Relaxed structures: amorphous SiO2/HfO2 with an oxide layer of 50% Ti and 50% Y

Each slab has the added oxide between SiO2 below and HfO2 above. Learned potentials melted, quenched and relaxed it. DFT then relaxed only its middle, for up to 12 steps.

A slab (Hf24O110Si24Ti4Y4), relaxed in r2SCAN:
166
Lattice="10.5 0 0 0 10.5 0 0 0 29" pbc="T T F"
O 6.88 1.986 5.298
O 9.453 3.037 5.288
O 0.9 5.006 5.392
O 8.8 5.603 5.513
O 7.811 8.13 5.534
O 8.746 0.333 5.671
O 3.539 5.602 5.69
O 6.226 5.941 5.792
Si 8.409 1.913 5.874
Si 9.922 4.499 5.908
O 1.839 7.519 5.902
O 4.389 0.881 5.951
O 4.967 3.49 5.997
Si 7.684 6.596 6.135
Si 5.539 1.998 6.221
Si 2.026 5.938 6.155
O 10.185 8.838 6.221
O 2.057 10.131 6.203
Si 4.941 5.082 6.308
Si 8.664 9.329 6.282
Si 1.22 8.806 6.645
Si 3.386 0.126 6.992
O 8.416 2.32 7.445
O 10.035 4.465 7.537
O 7.998 6.759 7.749
O 3.985 9.291 7.678
O 5.978 1.661 7.767
O 1.813 5.718 7.756
O 8.048 9.364 7.802
O 4.933 5.23 7.912
O 3.024 1.074 8.236
O 1.68 3.224 8.334
O 1.264 8.725 8.267
Si 0.859 4.606 8.451
O 5.887 7.891 8.46
Si 7.259 2.281 8.561
Si 7.469 8.053 8.601
Si 4.512 8.521 8.979
O 6.681 3.716 9.138
Si 2.749 2.352 9.164
Si 5.201 4.385 9.269
O 4.092 3.215 9.449
O 3.307 7.492 9.358
Si 1.816 8.167 9.654
O 7.844 1.487 9.836
O 0.326 4.765 9.953
O 7.933 8.056 10.123
O 4.787 9.441 10.294
O 0.708 7.254 10.368
O 2.145 1.862 10.58
O 5.067 5.374 10.59
O 2.245 9.238 10.817
O 2.494 5.547 11.038
Si 0.895 5.794 11.045
Si 8.51 1.207 11.313
O 9.013 10.141 11.319
Si 3.724 9.093 11.468
O 9.866 2.093 11.597
Si 3.936 5.933 11.613
Si 8.256 8.72 11.575
O 4.096 7.563 12.021
Ti 1.119 1.92 12.071
O 6.873 9.078 12.398
O 7.406 1.481 12.454
O 0.252 5.521 12.472
O 8.903 7.639 12.573
O 3.859 10.246 12.628
O 1.327 0.378 13.019
O 1.935 3.219 13.06
O 3.937 5.388 13.134
Y 5.978 0.292 13.428
O 7.764 5.175 13.575
Ti 9.473 5.42 13.78
Si 2.556 10.153 13.779
O 2.46 8.564 13.943
Y 7.296 7.619 14.106
Ti 2.986 4.03 14.328
O 5.38 8.805 14.512
Hf 3.889 7.159 14.565
O 4.595 3.163 14.726
O 9.916 4.005 14.858
O 5.666 6.287 14.941
O 2.967 0.479 15.086
O 9.25 6.784 15.101
Y 6.509 4.287 15.254
O 10.138 1.373 15.408
O 2.755 5.643 15.397
O 5.62 0.803 15.559
O 7.843 9.372 15.597
O 2.338 3.138 15.818
Si 9.7 2.837 15.971
O 8.071 2.613 16.228
O 0.403 8.518 16.197
Hf 9.596 10.173 16.202
Hf 3.896 1.865 16.303
O 3.708 8.244 16.353
Hf 5.545 9.436 16.401
Si 9.973 7.196 16.461
O 7.417 5.292 16.913
O 0.212 5.995 17.197
O 5.726 2.994 17.348
O 10.408 3.316 17.38
Y 2.057 4.741 17.39
O 3.952 0.066 17.502
O 0.93 0.018 17.646
Hf 2.332 9.04 17.552
Ti 7.207 1.837 17.767
O 5.771 7.627 17.765
O 9.034 7.705 17.764
O 8.879 0.417 17.881
O 6.441 0.116 17.962
O 3.326 2.792 18.197
Hf 7.369 6.428 18.353
O 2.029 7.227 18.377
O 3.781 5.357 18.657
O 8.133 2.66 19.057
Hf 4.82 3.653 19.123
Hf 10.303 0.247 19.242
Hf 0.114 6.917 19.19
Hf 9.804 3.717 19.301
Hf 4.404 7.201 19.256
O 3.439 9.013 19.322
Hf 4.965 10.454 19.348
O 8.939 5.573 19.368
O 0.909 5.123 19.715
O 6.04 5.516 19.692
O 5.68 1.855 19.782
O 0.501 1.992 19.796
O 0.447 8.882 19.767
O 5.929 8.805 19.901
O 4.713 0.123 21.421
O 9.962 0.121 21.417
O 4.712 3.621 21.421
O 9.961 3.616 21.413
O 4.712 7.121 21.42
O 9.96 7.12 21.413
O 1.992 0.12 21.612
O 7.242 0.126 21.615
O 1.992 3.622 21.608
O 7.241 3.623 21.614
O 1.991 7.121 21.613
O 7.241 7.124 21.62
Hf 0.877 1.87 21.894
Hf 6.126 1.874 21.904
Hf 0.879 5.369 21.895
Hf 6.129 5.373 21.905
Hf 0.879 8.871 21.896
Hf 6.13 8.875 21.903
Hf 3.465 0.12 23.004
Hf 8.716 0.123 23.003
Hf 3.463 3.621 23.004
Hf 8.717 3.621 23.002
Hf 3.465 7.12 23.005
Hf 8.719 7.121 23.004
O 2.32 1.873 23.42
O 4.762 1.871 23.381
O 7.571 1.874 23.428
O 10.014 1.872 23.373
O 2.32 5.37 23.425
O 4.763 5.372 23.379
O 7.573 5.372 23.431
O 10.015 5.369 23.37
O 2.32 8.872 23.426
O 4.763 8.87 23.376
O 7.573 8.877 23.43
O 10.015 8.866 23.372

A slab (Hf24O110Si24Ti4Y4), relaxed in r2SCAN:
166
Lattice="10.5 0 0 0 10.5 0 0 0 30" pbc="T T F"
O 8.882 0.385 5.488
O 0.942 1.291 5.581
O 3.593 0.827 5.715
O 0.524 9.231 5.71
O 6.196 0.616 5.8
O 0.556 6.672 5.942
Si 10.387 0.167 6.068
O 2.601 3.229 6.223
Si 7.65 1.052 6.334
Si 2.325 1.642 6.324
O 7.774 2.646 6.281
O 9.667 4.363 6.439
O 2.803 8.039 6.447
O 5.389 7.23 6.63
Si 1.197 8.036 6.563
Si 4.857 0.524 6.699
O 7.023 5.058 6.704
O 4.294 5.002 7.035
Si 0.125 5.529 7.009
Si 8.195 3.984 7.06
Si 5.708 5.776 7.291
Si 4.173 8.086 7.307
Si 2.924 4.26 7.438
O 4.696 9.592 7.4
O 10.269 0.291 7.678
O 1.544 5.079 7.669
O 7.701 0.554 7.886
O 2.305 1.253 7.927
O 4.858 1.587 7.956
O 9.619 6.216 8.102
O 0.794 8.129 8.16
O 8.791 8.791 8.582
Si 8.999 10.402 8.588
O 8.339 3.732 8.657
Si 3.509 1.893 8.834
O 3.242 3.494 8.843
O 3.883 7.493 8.801
Si 9.894 7.629 8.839
O 5.988 5.991 8.879
Si 5.134 7.073 9.766
O 6.072 8.377 10.005
O 9.302 0.249 10.131
Si 8.331 3.9 10.246
O 3.337 1.402 10.361
O 10.227 7.39 10.399
O 6.822 0.425 10.737
O 9.555 4.862 10.744
O 6.881 4.204 10.893
O 8.774 2.505 10.962
O 4.51 6.473 11.114
Si 6.01 9.553 11.123
Si 8.296 0.931 11.207
O 4.444 9.844 11.366
Si 9.687 6.329 11.463
Si 3.363 0.482 11.705
O 8.317 6.764 12.122
O 1.961 10.245 12.128
Si 6.625 3.926 12.503
O 6.67 9.003 12.459
Si 4.394 6.12 12.687
O 8.664 0.844 12.767
O 0.18 6.126 12.791
O 6.451 2.402 12.918
O 3.753 1.342 13.04
O 5.388 4.867 12.963
O 2.855 5.648 13.024
Y 10.048 2.768 13.106
O 8.064 4.349 13.2
O 4.784 7.402 13.595
Si 1.357 10.391 13.664
Si 1.432 5.658 13.797
O 0.923 1.407 13.872
O 0.057 9.427 13.918
Hf 8.397 6.131 14.047
Ti 6.127 8.574 14.165
O 0.896 4.239 14.376
O 8.095 8.181 14.373
O 5.741 10.486 14.39
Hf 7.359 1.407 14.473
O 2.646 9.998 14.701
Ti 4.045 0.854 14.78
Si 9.288 9.187 14.941
O 8.996 2.57 14.952
O 1.546 6.742 15.029
O 6.822 6.03 15.171
O 8.42 10.425 15.465
O 3.238 2.089 15.84
O 6.169 2.353 15.771
O 9.346 5.64 15.822
O 5.534 8.466 15.925
O 9.962 8.274 16.087
Y 10.194 3.445 16.477
Ti 0.363 6.734 16.473
Y 3.25 8.464 16.586
O 4.436 0.041 16.864
Hf 7.43 5.89 17.017
Y 3.162 4.185 17.09
O 3.583 6.361 17.137
O 1.03 5.105 17.387
O 8.075 3.958 17.463
Ti 3.112 1.142 17.645
O 7.522 7.862 17.576
Hf 6.221 9.452 17.565
O 1.602 2.519 17.716
Hf 6.311 2.74 17.686
O 5.688 4.926 17.681
O 2.038 10.032 17.739
O 7.155 0.848 17.884
O 1.159 7.609 17.855
O 4.39 2.541 18.098
O 9.153 6.035 18.548
O 4.879 8.336 18.457
O 9.611 2.439 18.716
O 9.547 9.508 18.718
Hf 4.673 6.391 18.83
O 3.093 4.87 19.345
Hf 8.61 0.679 19.366
Hf 1.286 6.122 19.402
Hf 8.569 7.834 19.414
Hf 1.089 9.333 19.422
Hf 8.774 4.214 19.452
O 2.765 1.102 19.585
Hf 1.046 2.379 19.664
O 7.144 2.797 19.74
O 6.774 6.333 19.683
O 2.729 7.71 19.684
O 7.139 9.556 19.715
O 0.249 4.338 19.978
O 0.182 0.652 20.105
O 0.055 7.654 20.136
O 4.589 2.702 20.976
O 4.564 6.222 20.953
O 4.586 9.725 20.956
O 8.052 0.906 21.34
O 8.073 4.522 21.349
O 8.035 7.874 21.395
O 2.081 9.629 21.422
Hf 3.638 0.957 21.454
O 2.103 2.764 21.451
Hf 3.6 4.434 21.481
O 2.069 6.052 21.475
Hf 3.592 8.028 21.51
Hf 6.526 2.688 21.748
Hf 6.525 6.191 21.747
Hf 6.526 9.689 21.751
O 5.636 0.939 22.373
O 10.111 2.679 22.404
O 5.637 4.439 22.366
O 10.11 6.184 22.407
O 5.635 7.939 22.374
O 10.11 9.683 22.415
Hf 9.048 0.937 23.12
Hf 9.049 4.437 23.107
Hf 9.048 7.937 23.116
O 2.688 0.935 23.293
Hf 1.362 2.684 23.34
O 2.69 4.439 23.292
Hf 1.363 6.186 23.342
O 2.692 7.937 23.304
Hf 1.363 9.683 23.346
O 7.834 2.687 23.467
O 7.832 6.181 23.463
O 7.831 9.683 23.473
O 0.322 0.937 24.189
O 0.323 4.432 24.18
O 0.321 7.931 24.187

A slab (Hf24O110Si24Ti4Y4), relaxed in r2SCAN:
166
Lattice="10.5 0 0 0 10.5 0 0 0 29" pbc="T T F"
O 8.595 2.858 5.164
O 0.786 3.398 5.34
O 10.207 0.818 5.429
O 5.875 2.416 5.486
O 2.65 5.409 5.503
O 3.262 2.797 5.639
O 3.583 8.041 5.712
O 1.741 9.798 5.705
Si 10.053 2.413 5.766
O 4.184 0.282 5.925
Si 2.167 3.931 6.044
Si 7.246 3.088 6.066
O 9.866 8.601 6.123
Si 4.482 1.883 6.17
Si 0.245 10.005 6.239
O 7.181 4.684 6.348
O 5.073 6.066 6.277
Si 3.532 6.531 6.316
O 7.477 7.368 6.314
Si 3.209 9.513 6.3
Si 6.567 6.095 6.851
Si 8.673 8.107 7.147
O 10.048 2.59 7.377
O 7.49 2.323 7.475
O 2.063 4.099 7.678
O 4.572 2.184 7.759
O 2.935 6.519 7.837
O 0.291 10.341 7.829
O 3.147 9.309 7.902
O 8.343 9.506 7.941
Si 8.811 2.454 8.397
O 8.938 7.068 8.416
O 6.499 6.269 8.472
Si 2.335 5.307 8.749
Si 9.527 10.202 8.839
O 4.881 0.07 9.316
O 9.026 1.155 9.316
Si 4.981 1.68 9.251
O 8.871 3.731 9.322
Si 3.578 9.613 9.399
O 0.964 5.739 9.497
Si 7.711 6.694 9.466
O 6.433 1.99 9.944
O 3.401 5.074 9.963
O 3.929 8.213 10.145
O 9.812 9.445 10.224
O 3.926 2.396 10.259
O 2.458 10.362 10.291
O 7.671 7.983 10.453
O 7.762 5.513 10.566
Si 8.669 4.218 10.843
Si 0.49 5.865 11.055
Si 9.068 8.398 11.217
O 10.113 7.17 11.298
O 10.12 4.563 11.448
Si 6.872 1.899 11.528
Si 3.305 5.367 11.552
O 7.998 3.065 11.743
Si 4.17 8.2 11.752
Si 4.019 2.458 11.876
Si 2.304 10.435 11.928
O 1.835 5.861 11.958
O 4.317 6.562 12.108
O 5.499 9.013 12.071
O 7.499 0.578 12.158
O 3.719 4.013 12.347
O 0.812 0.1 12.351
O 5.544 2.285 12.383
O 3.135 1.26 12.466
O 2.955 9.01 12.47
O 8.701 8.903 12.715
Y 9.548 0.749 13.176
O 7.947 5.767 13.304
Ti 6.802 9.27 13.301
Y 5.925 5.491 13.869
O 6.521 7.772 14.219
O 0.224 6.68 14.291
O 9.896 2.41 14.484
Ti 8.923 6.656 14.511
O 6.377 10.254 14.769
O 6.351 3.692 14.987
O 2.09 4.123 15.147
O 3.562 6.415 15.157
O 9.828 10.482 15.188
Hf 1.598 5.945 15.507
O 8.588 8.239 15.689
O 8.862 5.494 15.846
O 3.104 1.06 15.855
O 6.059 6.101 16.045
Y 5.773 1.528 16.072
Ti 9.731 1.751 16.096
Si 4.556 6.612 16.416
Hf 6.72 8.646 16.382
O 8.001 2.3 16.472
Hf 2.619 2.834 16.53
Hf 7.476 4.288 16.542
Ti 10.029 9.18 16.55
O 4.646 8.278 16.605
O 1.228 8.531 16.698
O 4.536 3.207 17.007
O 0.605 2.671 17.063
Y 3.134 9.84 17.197
O 7.008 10.334 17.312
O 1.134 5.808 17.412
O 10.078 0.207 17.588
O 4.09 6.011 17.819
O 4.747 0.575 17.886
O 9.563 7.836 18.047
O 9.135 4.152 18.247
O 6.519 4.217 18.295
O 6.63 7.679 18.278
O 2.568 3.548 18.578
Hf 0.58 4.009 18.78
Hf 0.964 7.478 18.797
O 2.844 8.222 18.861
Hf 4.549 3.961 18.976
Hf 6.274 0.458 19.233
Hf 4.679 7.491 19.331
O 7.936 1.772 19.4
Hf 9.536 0.512 19.514
Hf 8.253 7.691 19.566
O 7.952 9.691 19.736
Hf 7.887 3.918 19.76
O 0.121 2.304 19.878
O 5.442 2.362 19.885
O 0.504 5.815 19.875
O 0.205 9.196 19.896
O 5.118 5.684 20.008
O 5.353 9.282 19.955
O 7.881 5.84 20.092
O 4.087 0.524 21.562
O 9.337 0.53 21.556
O 4.083 4.027 21.559
O 9.332 4.029 21.557
O 4.085 7.527 21.562
O 9.335 7.521 21.559
O 6.614 0.524 21.748
O 6.61 4.024 21.75
O 1.363 0.522 21.758
O 1.36 4.024 21.762
O 1.362 7.518 21.761
O 6.612 7.524 21.75
Hf 0.248 2.273 22.043
Hf 5.496 2.273 22.04
Hf 0.246 5.771 22.049
Hf 5.496 5.774 22.039
Hf 0.249 9.271 22.043
Hf 5.496 9.274 22.044
Hf 2.833 0.521 23.147
Hf 8.084 0.524 23.139
Hf 2.834 4.021 23.148
Hf 8.081 4.023 23.141
Hf 2.834 7.52 23.149
Hf 8.081 7.522 23.141
O 4.127 2.273 23.513
O 9.375 2.276 23.512
O 4.13 5.774 23.516
O 9.375 5.773 23.521
O 4.127 9.276 23.519
O 9.375 9.276 23.51
O 1.685 2.272 23.574
O 6.933 2.273 23.567
O 1.687 5.771 23.58
O 6.934 5.774 23.565
O 1.685 9.27 23.572
O 6.935 9.274 23.567

A slab (Hf24O110Si24Ti4Y4), relaxed in r2SCAN:
166
Lattice="10.5 0 0 0 10.5 0 0 0 29" pbc="T T F"
O 8.186 3.61 5.334
O 2.804 2.815 5.353
O 5.684 2.677 5.5
O 4.209 0.537 5.564
O 9.304 6.249 5.591
O 7.726 0.898 5.718
O 0.268 4.088 5.674
O 0.856 7.983 5.775
Si 4.201 2.12 5.926
Si 7.235 2.443 6.009
Si 9.264 4.665 6.007
O 8.827 8.846 6.017
O 6.186 9.282 5.996
O 3.549 8.567 6.084
Si 1.425 3.113 6.245
Si 9.853 7.605 6.327
Si 4.667 9.713 6.385
Si 7.643 9.903 6.41
O 0.707 1.694 6.638
Si 2.077 8.446 6.759
O 1.689 9.894 7.364
O 4.124 2.274 7.532
O 7.365 2.613 7.631
O 1.978 3.761 7.63
O 8.797 4.752 7.562
Si 0.971 0.713 7.921
O 2.145 7.383 7.992
O 10.065 7.369 7.953
O 4.688 10.034 7.973
O 7.71 10.076 8.02
Si 2.926 2.761 8.499
Si 7.881 3.848 8.549
O 10.11 0.345 8.684
O 1.993 1.491 8.929
Si 0.854 7.152 8.956
O 6.721 4.816 9.127
Si 8.603 0.027 9.268
O 1.056 5.697 9.628
Si 4.536 10.041 9.565
O 3.631 3.462 9.761
O 8.853 3.507 9.803
O 4.982 1.036 9.898
O 7.688 1.067 10.121
O 0.71 8.114 10.228
O 3.061 9.74 10.205
O 5.628 9.127 10.316
O 8.861 9.317 10.311
Si 6.576 5.439 10.627
O 6.856 7.008 10.642
Si 6.258 1.35 10.837
O 5.977 2.923 11.047
Si 4.559 3.71 11.057
O 5.021 5.251 11.059
Si 10.198 8.975 11.124
Si 1.053 5.229 11.184
O 1.512 3.673 11.251
Si 8.937 3.95 11.393
O 0.586 10.311 11.405
Si 6.131 8.155 11.505
Si 2.213 10.277 11.494
O 7.577 4.79 11.712
O 10.022 5.16 11.676
O 2.618 1.277 11.848
O 1.995 6.208 12.105
O 6.018 0.605 12.236
O 9.199 2.658 12.266
Si 2.27 2.776 12.356
O 4.825 7.693 12.365
O 3.78 3.399 12.457
O 9.792 8.246 12.512
O 7.205 8.675 12.595
O 2.531 9.271 12.745
Ti 3.093 7.497 12.876
Si 8.563 8.746 13.468
O 1.483 2.744 13.745
O 8.905 10.234 14.032
Hf 5.431 0.703 14.099
Y 9.871 1.85 14.084
O 2.937 7.478 14.634
O 6.268 2.301 14.658
O 3.645 0.863 14.935
O 8.427 7.933 14.889
O 8.844 3.612 15.006
O 6.416 9.883 15.09
O 2.906 4.876 15.427
O 0.908 1 15.711
Y 2.643 2.73 15.716
Y 8.589 5.85 15.737
Y 2.404 9.654 15.719
Ti 1.799 6.168 15.763
Ti 7.415 2.935 15.887
O 0.287 5.128 15.894
Ti 8.032 9.889 15.934
O 6.702 4.667 15.966
O 0.916 8.084 16.079
O 8.601 1.152 16.151
O 4.112 3.343 17.418
O 3.982 9.254 17.382
Hf 10.447 1.128 17.489
O 7.002 6.582 17.528
O 6.984 9.544 17.48
O 9.475 9.674 17.494
O 6.764 2.794 17.652
O 9.477 3.024 17.711
O 1.703 6.247 17.668
O 9.595 6.378 17.745
O 1.524 2.647 17.806
Hf 5.717 4.657 17.775
O 4.458 6.363 17.753
Hf 0.394 8.128 18.019
Hf 5.648 8.072 18.022
O 1.472 10.152 17.974
Hf 0.35 4.558 18.092
Hf 3.156 2.983 19.133
Hf 8.077 2.749 19.24
Hf 3.064 6.303 19.234
Hf 3.088 9.735 19.15
Hf 8.145 9.877 19.243
O 7.094 4.658 19.311
Hf 8.197 6.416 19.262
O 1.873 8.033 19.403
O 7.133 1.025 19.546
O 3.804 1.094 19.545
O 9.688 1.053 19.511
O 1.861 4.591 19.467
O 7.006 8.123 19.58
O 4.414 4.586 19.673
O 9.63 4.687 19.701
O 4.395 8.127 19.688
O 9.585 8.134 19.673
O 3.203 2.848 21.336
O 8.454 2.856 21.339
O 3.209 6.354 21.335
O 8.457 6.353 21.341
O 3.207 9.86 21.34
O 8.458 9.853 21.34
O 0.482 2.854 21.536
O 5.732 2.852 21.533
O 0.484 6.352 21.529
O 5.735 6.354 21.537
O 0.484 9.853 21.538
O 5.736 9.854 21.531
Hf 4.617 1.102 21.824
Hf 9.87 1.103 21.824
Hf 4.621 4.603 21.819
Hf 9.868 4.603 21.824
Hf 4.622 8.105 21.821
Hf 9.87 8.102 21.824
Hf 1.955 2.852 22.923
Hf 7.203 2.852 22.924
Hf 1.956 6.351 22.919
Hf 7.207 6.352 22.927
Hf 1.956 9.853 22.925
Hf 7.205 9.853 22.923
O 3.249 1.104 23.299
O 6.056 1.102 23.35
O 8.497 1.105 23.295
O 0.809 4.606 23.349
O 3.25 4.602 23.289
O 6.058 4.603 23.348
O 8.5 4.605 23.299
O 0.809 8.1 23.35
O 3.25 8.105 23.291
O 8.5 8.103 23.297
O 0.807 1.104 23.351
O 6.059 8.106 23.352

A slab (Hf24O110Si24Ti4Y4), relaxed in r2SCAN:
166
Lattice="10.5 0 0 0 10.5 0 0 0 29" pbc="T T F"
O 7.322 1.73 5.205
O 6.641 9.567 5.285
O 9.236 10.458 5.314
O 0.609 8.67 5.43
O 7.77 4.581 5.523
O 7.495 7.1 5.471
O 1.306 0.767 5.673
O 10.034 6.24 5.736
Si 7.697 0.242 5.757
O 2.22 6.694 5.93
O 4.83 7.526 5.873
Si 6.352 8.117 6.017
Si 0.179 10.134 5.968
O 3.028 2.708 6.144
Si 7.357 3.101 6.112
Si 8.454 5.959 6.113
O 4.219 4.967 6.233
Si 0.727 7.261 6.231
Si 3.73 6.478 6.497
O 5.844 3.1 6.729
Si 1.938 1.7 6.846
Si 4.263 3.494 6.9
O 8.655 2.882 7.04
O 7.672 0.173 7.391
O 0.671 2.4 7.646
O 6.643 8.289 7.6
O 0.143 10.117 7.598
O 8.443 6.073 7.746
O 0.541 7.594 7.831
O 2.887 0.908 7.932
O 3.634 6.554 8.095
Si 9.725 2.888 8.228
Si 7.491 9.409 8.4
O 3.903 3.24 8.492
Si 0.024 8.908 8.679
O 10.012 4.357 8.862
O 8.918 8.796 8.917
Si 3.497 1.804 9.157
Si 9.083 5.639 9.196
O 9.3 1.976 9.517
O 4.756 0.932 9.577
Si 3.856 6.6 9.672
O 6.722 9.75 9.749
O 0.909 9.306 9.914
O 7.771 5.368 10.065
O 5.396 6.404 10.066
O 10.041 6.514 10.24
O 3.266 8.021 10.163
O 3.016 5.462 10.449
Si 5.974 0.458 10.474
O 2.583 2.055 10.464
O 6.943 1.73 10.617
Si 8.543 1.835 10.944
Si 2.021 8.718 10.895
Si 6.556 5.829 11.02
O 2.651 9.975 11.639
O 6.181 4.439 11.808
Si 0.147 6.526 11.761
O 8.922 0.616 11.894
O 8.638 3.242 11.864
O 1.202 7.749 11.895
O 5.404 10.321 11.856
Si 2.766 5.204 12.025
Si 2.497 2.301 12.07
O 1.093 5.19 12.105
O 6.967 6.934 12.113
O 3.227 3.719 12.431
O 1.028 2.311 12.641
Si 3.943 10.245 12.553
Si 7.257 3.69 12.772
O 3.608 1.331 12.905
O 3.434 6.283 12.996
O 9.643 6.46 12.99
O 6.815 2.297 13.442
Y 10.296 3.8 13.549
O 3.963 9.149 13.708
O 7.934 4.735 13.811
Y 8.221 0.41 13.876
Hf 7.751 6.864 13.924
O 8.819 8.688 14.283
Hf 3.645 7.417 14.624
O 6.136 0.135 14.715
Y 4.931 2.147 14.656
O 5.173 4.204 14.712
O 9.524 2.02 14.831
O 5.687 6.989 14.919
O 1.569 6.857 15.023
O 1.22 9.467 15.341
O 1.059 4.144 15.374
Hf 10.383 8.003 15.465
O 3.3 1.057 15.617
O 8.781 6.435 15.672
Ti 5.631 9.572 16.054
Hf 5.41 5.228 16.283
Ti 1.619 5.471 16.344
O 3.829 8.831 16.346
O 3.47 6.168 16.446
Ti 2.439 10.342 16.429
Ti 9.877 1.974 16.594
O 7.186 8.839 16.589
O 0.799 0.985 17.121
O 7.086 4.628 17.12
O 8.543 0.921 17.168
O 0.227 6.39 17.197
O 4.445 3.747 17.326
O 9.994 8.738 17.308
O 5.608 0.353 17.351
Hf 8.739 5.501 17.402
O 9.819 3.68 17.503
O 5.442 6.917 17.902
Hf 8.337 9.639 17.964
O 3.008 0.034 18.338
O 2.114 5.091 18.358
Hf 3.45 6.939 18.464
O 8.21 7.108 18.611
O 1.841 8.037 18.856
Hf 3.667 3.677 19.043
Hf 4.869 0.109 19.119
Hf 0.004 7.454 19.072
O 1.981 2.568 19.22
Y 1.077 0.448 19.293
Hf 0.349 3.679 19.3
O 6.838 9.461 19.332
Hf 6.407 7.557 19.457
O 9.895 5.496 19.659
O 4.448 8.616 19.686
O 9.716 9.198 19.732
O 4.53 1.975 19.776
O 9.915 2.009 19.758
O 4.216 5.556 19.776
O 0.463 0.252 21.415
O 5.712 0.252 21.405
O 0.462 3.75 21.412
O 5.71 3.755 21.405
O 0.463 7.255 21.411
O 5.711 7.251 21.403
O 3.184 0.255 21.598
O 8.437 0.253 21.605
O 3.181 3.753 21.597
O 8.435 3.754 21.605
O 3.185 7.253 21.605
O 8.434 7.256 21.599
Hf 4.301 2.005 21.884
Hf 9.552 2.004 21.897
Hf 4.298 5.502 21.887
Hf 9.548 5.506 21.89
Hf 4.301 9.005 21.884
Hf 9.553 9.003 21.896
Hf 1.719 0.252 22.996
Hf 6.964 0.251 22.991
Hf 1.714 3.751 22.995
Hf 6.962 3.753 22.991
Hf 1.714 7.253 22.995
Hf 6.961 7.252 22.99
O 0.42 2.004 23.372
O 2.864 2.003 23.414
O 5.668 2.006 23.358
O 8.109 2.003 23.418
O 0.417 5.507 23.363
O 2.859 5.499 23.415
O 5.664 5.503 23.362
O 8.107 5.505 23.414
O 0.422 9.002 23.37
O 2.865 9.006 23.414
O 5.669 9.004 23.359
O 8.111 9.001 23.418
